Relaxed crystal structures

AgCd2GaSe4 (Cm), relaxed in HSE06+D3:
{"group": "Cm", "cell": {"a": 15.228, "b": 4.128, "c": 7.308, "beta": 115.85}, "sites": [["Ag", "2a", 0, 0, 0], ["Cd", "2a", 0.2313, 0, 0.8935], ["Cd", "2a", 0.7546, 0, 0.4413], ["Ga", "2a", 0.4942, 0, 0.4634], ["Se", "2a", 0.0392, 0, 0.6794], ["Se", "2a", 0.3174, 0, 0.3045], ["Se", "2a", 0.5654, 0, 0.2357], ["Se", "2a", 0.8108, 0, 0.824]]}

CuMg2GaSe4 (I-42m), relaxed in HSE06+D3:
{"group": "I-42m", "cell": {"a": 5.72, "c": 11.345}, "sites": [["Cu", "2a", 0, 0, 0], ["Mg", "4d", 0, 0.5, 0.25], ["Ga", "2b", 0, 0, 0.5], ["Se", "8i", 0.2471, 0.2471, 0.3828]]}

CuGaSe2 (I-42d), relaxed in HSE06+D3:
{"group": "I-42d", "cell": {"a": 5.561, "c": 10.958}, "sites": [["Cu", "4a", 0, 0, 0], ["Ga", "4b", 0, 0, 0.5], ["Se", "8d", 0.2494, 0.25, 0.125]]}

Ag2GaAlSe4 (I-4), relaxed in HSE06+D3:
{"group": "I-4", "cell": {"a": 5.938, "c": 10.805}, "sites": [["Ag", "2a", 0, 0, 0], ["Ag", "2c", 0, 0.5, 0.25], ["Ga", "2b", 0, 0, 0.5], ["Al", "2d", 0, 0.5, 0.75], ["Se", "8g", 0.2163, 0.2511, 0.6261]]}

CuGa2AsSe2 (I-4m2), relaxed in HSE06+D3:
{"group": "I-4m2", "cell": {"a": 3.919, "c": 16.794}, "sites": [["Cu", "2a", 0, 0, 0], ["Ga", "4e", 0, 0, 0.3337], ["As", "2c", 0, 0.5, 0.25], ["Se", "4f", 0, 0.5, 0.5813]]}

CuHg2GaSe4 (I-42m), relaxed in HSE06+D3:
{"group": "I-42m", "cell": {"a": 5.785, "c": 11.71}, "sites": [["Cu", "2a", 0, 0, 0], ["Hg", "4d", 0, 0.5, 0.25], ["Ga", "2b", 0, 0, 0.5], ["Se", "8i", 0.2509, 0.2509, 0.1099]]}

GaPSe2S2 (P222), relaxed in HSE06+D3:
{"group": "P222", "cell": {"a": 5.737, "b": 5.973, "c": 8.949}, "sites": [["Ga", "1a", 0, 0, 0], ["Ga", "1f", 0.5, 0, 0.5], ["P", "1b", 0.5, 0, 0], ["P", "1h", 0.5, 0.5, 0.5], ["Se", "4u", 0.2718, 0.2736, 0.3706], ["S", "4u", 0.2768, 0.2003, 0.8788]]}

GaPSe2S2 (C2), relaxed in HSE06+D3:
{"group": "C2", "cell": {"a": 7.73, "b": 9.096, "c": 5.431, "beta": 134}, "sites": [["Ga", "2a", 0, 0, 0], ["P", "2b", 0, 0.2429, 0.5], ["S", "4c", 0.2302, 0.1259, 0.9458], ["Se", "4c", 0.7228, 0.8717, 0.4658]]}

CuGa2AsSe2 (Cm), relaxed in HSE06+D3:
{"group": "Cm", "cell": {"a": 13.054, "b": 3.935, "c": 5.581, "beta": 115.4}, "sites": [["Cu", "2a", 0, 0, 0], ["Ga", "2a", 0.336, 0, 0.3329], ["Ga", "2a", 0.6706, 0, 0.6953], ["As", "2a", 0.8408, 0, 0.0941], ["Se", "2a", 0.5009, 0, 0.757], ["Se", "2a", 0.1665, 0, 0.4227]]}
